Relaxed surfaces of Y2Zn3Ge (Pmc21)

Miller indices refer to the conventional cell with roughly a = 4.3 Å, b = 7.5 Å, c = 7.3 Å. A slab's termination, or an adsorbate's site, needn't be the most stable one. Unless it was free, the lattice is the bulk crystal's, which may come from another functional.

A (011) slab with H added as an adsorbate (8 Ge, 1 H, 16 Y and 24 Zn atoms), relaxed in RPBE with the first 26 atoms held:
49
Lattice="8.8631 0 0 0 10.6304 0 0 0 24.2722" pbc="T T F"
Ge 2.216 4.539 6.675
Ge 6.647 4.539 6.675
Zn 0 9.743 6.726
Zn 4.432 9.743 6.726
Y 0 2.522 6.902
Y 4.432 2.522 6.902
Y 2.216 7.779 6.989
Y 6.647 7.779 6.989
Ge 2.216 0.38 7.309
Ge 6.647 0.38 7.309
Zn 0 5.513 7.562
Zn 4.432 5.513 7.562
Zn 0 7.695 8.98
Zn 4.432 7.695 8.98
Zn 2.216 2.185 9.239
Zn 6.647 2.185 9.239
Y 0 0.035 9.635
Y 4.432 0.035 9.635
Y 2.216 5.348 9.664
Y 6.647 5.348 9.664
Zn 0 3.299 9.856
Zn 4.432 3.299 9.856
Zn 2.216 8.365 10.063
Zn 6.647 8.365 10.063
Ge 2.216 10.378 11.709
Ge 6.647 10.378 11.709
Zn 4.444 4.744 11.954
Zn 8.851 4.744 11.954
Y 2.216 2.709 12.216
Y 6.647 2.701 12.201
Y 4.467 8.052 12.172
Y 8.828 8.052 12.172
Ge 2.216 5.973 12.626
Ge 6.647 5.964 12.698
Zn 4.435 0.45 12.929
Zn 8.86 0.45 12.929
Zn 4.458 2.621 14.364
Zn 8.836 2.621 14.364
Zn 2.216 7.973 14.376
Zn 6.647 7.755 14.677
Y 2.216 0.34 14.893
Y 6.647 0.343 14.91
Y 0.124 5.638 14.87
Y 4.307 5.638 14.87
Zn 4.443 8.927 15.036
Zn 8.851 8.927 15.036
Zn 6.647 3.728 15.129
Zn 2.216 3.462 15.182
H 2.216 5.099 15.862

A (011) slab with H added as an adsorbate (8 Ge, 1 H, 16 Y and 24 Zn atoms), relaxed in RPBE with the first 26 atoms held:
49
Lattice="8.8631 0 0 0 10.6304 0 0 0 24.2722" pbc="T T F"
Ge 2.216 4.539 6.675
Ge 6.647 4.539 6.675
Zn 0 9.743 6.726
Zn 4.432 9.743 6.726
Y 0 2.522 6.902
Y 4.432 2.522 6.902
Y 2.216 7.779 6.989
Y 6.647 7.779 6.989
Ge 2.216 0.38 7.309
Ge 6.647 0.38 7.309
Zn 0 5.513 7.562
Zn 4.432 5.513 7.562
Zn 0 7.695 8.98
Zn 4.432 7.695 8.98
Zn 2.216 2.185 9.239
Zn 6.647 2.185 9.239
Y 0 0.035 9.635
Y 4.432 0.035 9.635
Y 2.216 5.348 9.664
Y 6.647 5.348 9.664
Zn 0 3.299 9.856
Zn 4.432 3.299 9.856
Zn 2.216 8.365 10.063
Zn 6.647 8.365 10.063
Ge 2.216 10.378 11.709
Ge 6.647 10.378 11.709
Zn 4.442 4.759 11.948
Zn 8.853 4.759 11.948
Y 2.216 2.734 12.229
Y 6.647 2.712 12.218
Y -0.001 8.06 12.21
Y 4.432 8.06 12.21
Ge 2.216 6.007 12.594
Ge 6.647 5.972 12.692
Zn 4.437 0.434 12.92
Zn 8.857 0.434 12.92
Zn 4.469 2.567 14.388
Zn 8.826 2.567 14.388
Zn 6.647 7.701 14.681
Zn 2.216 7.803 14.71
Y 2.216 0.239 14.885
Y 6.647 0.318 14.892
Y 0.15 5.602 14.88
Y 4.282 5.602 14.88
Zn 4.47 8.906 15.042
Zn 8.825 8.906 15.042
Zn 2.216 3.347 15.184
Zn 6.647 3.698 15.166
H 2.216 6.258 15.686

A (011) slab with H added as an adsorbate (8 Ge, 1 H, 16 Y and 24 Zn atoms), relaxed in RPBE with the first 28 atoms held:
49
Lattice="8.8631 0 0 0 10.6304 0 0 0 24.2722" pbc="T T F"
Zn 2.216 3.63 6.558
Zn 6.647 3.63 6.558
Zn 0 8.915 6.675
Zn 4.432 8.915 6.675
Y 2.216 0.335 6.828
Y 6.647 0.335 6.828
Y 0 5.654 6.879
Y 4.432 5.654 6.879
Zn 2.216 7.832 7.19
Zn 6.647 7.832 7.19
Zn 0 2.601 7.389
Zn 4.432 2.601 7.389
Zn 0 0.382 8.77
Zn 4.432 0.382 8.77
Ge 2.216 6.015 9.156
Ge 6.647 6.015 9.156
Y 2.216 2.729 9.539
Y 6.647 2.729 9.539
Y 0 8.073 9.543
Y 4.432 8.073 9.543
Zn 0 4.693 9.727
Zn 4.432 4.693 9.727
Ge 2.216 10.378 10.063
Ge 6.647 10.378 10.063
Zn 2.216 8.365 11.709
Zn 6.647 8.365 11.709
Zn 0 3.299 11.916
Zn 4.432 3.299 11.916
Y 0 0.142 12.094
Y 4.432 0.171 12.084
Y 2.227 5.423 12.088
Y 6.636 5.423 12.088
Zn 0 7.673 12.697
Zn 2.21 2.354 12.758
Zn 6.653 2.354 12.758
Zn 4.432 7.662 12.769
Zn 0 5.494 14.153
Zn 4.432 5.549 14.236
Ge 2.26 0.395 14.518
Ge 6.603 0.395 14.518
Y 2.102 7.797 14.798
Y 6.761 7.797 14.798
Y 0 2.54 14.938
Y 4.432 2.541 14.949
Zn 0 9.864 14.864
Zn 4.432 9.666 14.958
Ge 2.214 4.531 15.069
Ge 6.649 4.531 15.069
H 0 8.479 15.915

A (011) slab with NH2 added as an adsorbate (8 Ge, 2 H, 1 N, 16 Y and 24 Zn atoms), relaxed in RPBE with the first 28 atoms held:
51
Lattice="8.8631 0 0 0 10.6304 0 0 0 24.2722" pbc="T T F"
Zn 2.216 3.63 6.558
Zn 6.647 3.63 6.558
Zn 0 8.915 6.675
Zn 4.432 8.915 6.675
Y 2.216 0.335 6.828
Y 6.647 0.335 6.828
Y 0 5.654 6.879
Y 4.432 5.654 6.879
Zn 2.216 7.832 7.19
Zn 6.647 7.832 7.19
Zn 0 2.601 7.389
Zn 4.432 2.601 7.389
Zn 0 0.382 8.77
Zn 4.432 0.382 8.77
Ge 2.216 6.015 9.156
Ge 6.647 6.015 9.156
Y 2.216 2.729 9.539
Y 6.647 2.729 9.539
Y 0 8.073 9.543
Y 4.432 8.073 9.543
Zn 0 4.693 9.727
Zn 4.432 4.693 9.727
Ge 2.216 10.378 10.063
Ge 6.647 10.378 10.063
Zn 2.216 8.365 11.709
Zn 6.647 8.365 11.709
Zn 0 3.299 11.916
Zn 4.432 3.299 11.916
Y 0 0.25 11.951
Y 4.432 0.178 12.072
Y 2.246 5.433 12.078
Y 6.617 5.433 12.078
Zn 0 7.645 12.698
Zn 2.22 2.382 12.78
Zn 6.643 2.382 12.78
Zn 4.432 7.62 12.801
Zn 0 5.315 13.995
Zn 4.432 5.519 14.267
Ge 2.283 0.337 14.495
Ge 6.58 0.337 14.495
Zn 0 9.874 14.611
Y 0 2.443 14.924
Y 4.432 2.475 14.939
Zn 4.432 9.482 14.895
Y 1.919 7.632 15.001
Y 6.944 7.632 15.001
Ge 2.215 4.444 15.05
Ge 6.648 4.444 15.05
N 0 7.472 16.498
H 0 6.562 16.979
H 0 8.171 17.251

A (011) slab with NH2 added as an adsorbate (8 Ge, 2 H, 1 N, 16 Y and 24 Zn atoms), relaxed in RPBE with the first 26 atoms held:
51
Lattice="8.8631 0 0 0 10.6304 0 0 0 24.2722" pbc="T T F"
Ge 2.216 4.539 6.675
Ge 6.647 4.539 6.675
Zn 0 9.743 6.726
Zn 4.432 9.743 6.726
Y 0 2.522 6.902
Y 4.432 2.522 6.902
Y 2.216 7.779 6.989
Y 6.647 7.779 6.989
Ge 2.216 0.38 7.309
Ge 6.647 0.38 7.309
Zn 0 5.513 7.562
Zn 4.432 5.513 7.562
Zn 0 7.695 8.98
Zn 4.432 7.695 8.98
Zn 2.216 2.185 9.239
Zn 6.647 2.185 9.239
Y 0 0.035 9.635
Y 4.432 0.035 9.635
Y 2.216 5.348 9.664
Y 6.647 5.348 9.664
Zn 0 3.299 9.856
Zn 4.432 3.299 9.856
Zn 2.216 8.365 10.063
Zn 6.647 8.365 10.063
Ge 2.216 10.378 11.709
Ge 6.647 10.378 11.709
Zn 4.45 4.759 11.973
Zn 8.844 4.759 11.973
Y 2.216 2.722 12.199
Y 6.647 2.704 12.186
Y 4.519 8.045 12.163
Y 8.776 8.045 12.163
Ge 2.216 5.99 12.595
Ge 6.647 5.949 12.736
Zn 4.44 0.446 12.932
Zn 8.855 0.446 12.932
Zn 2.216 8.084 14.172
Zn 4.509 2.628 14.36
Zn 8.786 2.627 14.359
Zn 6.647 7.652 14.775
Y 2.216 0.276 14.905
Y 6.647 0.346 14.908
Y 0.292 5.665 14.989
Y 4.14 5.665 14.989
Zn 4.471 8.931 15.018
Zn 8.824 8.932 15.018
Zn 2.216 3.229 15.103
Zn 6.648 3.868 15.091
N 2.216 5.889 16.444
H 2.216 6.825 16.874
H 2.216 5.233 17.235

A (011) slab with NH2 added as an adsorbate (8 Ge, 2 H, 1 N, 16 Y and 24 Zn atoms), relaxed in RPBE with the first 26 atoms held:
51
Lattice="8.8631 0 0 0 10.6304 0 0 0 24.2722" pbc="T T F"
Ge 2.216 4.539 6.675
Ge 6.647 4.539 6.675
Zn 0 9.743 6.726
Zn 4.432 9.743 6.726
Y 0 2.522 6.902
Y 4.432 2.522 6.902
Y 2.216 7.779 6.989
Y 6.647 7.779 6.989
Ge 2.216 0.38 7.309
Ge 6.647 0.38 7.309
Zn 0 5.513 7.562
Zn 4.432 5.513 7.562
Zn 0 7.695 8.98
Zn 4.432 7.695 8.98
Zn 2.216 2.185 9.239
Zn 6.647 2.185 9.239
Y 0 0.035 9.635
Y 4.432 0.035 9.635
Y 2.216 5.348 9.664
Y 6.647 5.348 9.664
Zn 0 3.299 9.856
Zn 4.432 3.299 9.856
Zn 2.216 8.365 10.063
Zn 6.647 8.365 10.063
Ge 2.216 10.378 11.709
Ge 6.647 10.378 11.709
Zn 0 4.813 11.915
Zn 4.431 4.691 11.972
Y 4.432 8.034 12.103
Y 2.137 2.696 12.231
Y 6.725 2.696 12.23
Y 8.862 8.067 12.17
Ge 2.222 5.981 12.665
Ge 6.64 5.979 12.666
Zn 4.432 0.423 12.857
Zn 0 0.401 13.108
Zn 4.431 2.719 14.159
Zn 0 2.539 14.516
Zn 2.142 7.805 14.615
Zn 6.719 7.803 14.617
Y 0 5.629 14.866
Y 4.43 5.621 14.851
Zn 4.431 8.665 14.875
Y 2.501 0.347 15.081
Y 6.364 0.346 15.079
Zn -0.001 9.02 15.054
Zn 2.217 3.636 15.176
Zn 6.645 3.638 15.174
N 4.436 0.473 16.574
H 4.423 1.392 17.038
H 4.44 10.419 17.341

A (011) slab (8 Ge, 16 Y and 24 Zn atoms), relaxed in RPBE with the first 26 atoms held:
48
Lattice="8.8631 0 0 0 10.6304 0 0 0 24.2722" pbc="T T F"
Ge 2.216 4.539 6.675
Ge 6.647 4.539 6.675
Zn 0 9.743 6.726
Zn 4.432 9.743 6.726
Y 0 2.522 6.902
Y 4.432 2.522 6.902
Y 2.216 7.779 6.989
Y 6.647 7.779 6.989
Ge 2.216 0.38 7.309
Ge 6.647 0.38 7.309
Zn 0 5.513 7.562
Zn 4.432 5.513 7.562
Zn 0 7.695 8.98
Zn 4.432 7.695 8.98
Zn 2.216 2.185 9.239
Zn 6.647 2.185 9.239
Y 0 0.035 9.635
Y 4.432 0.035 9.635
Y 2.216 5.348 9.664
Y 6.647 5.348 9.664
Zn 0 3.299 9.856
Zn 4.432 3.299 9.856
Zn 2.216 8.365 10.063
Zn 6.647 8.365 10.063
Ge 2.216 10.378 11.709
Ge 6.647 10.378 11.709
Zn 0 4.753 11.961
Zn 4.431 4.753 11.961
Y 2.216 2.72 12.218
Y 6.647 2.72 12.216
Y 0 8.065 12.168
Y 4.431 8.065 12.169
Ge 2.216 5.988 12.657
Ge 6.647 5.987 12.657
Zn 0.001 0.455 12.919
Zn 4.431 0.455 12.919
Zn 0 2.616 14.367
Zn 4.432 2.616 14.367
Zn 2.216 7.85 14.557
Zn 6.647 7.854 14.55
Y 2.216 0.346 14.898
Y 6.647 0.347 14.896
Y 0 5.659 14.865
Y 4.433 5.659 14.865
Zn 0 8.931 15.037
Zn 4.432 8.93 15.037
Zn 2.216 3.634 15.179
Zn 6.648 3.634 15.178
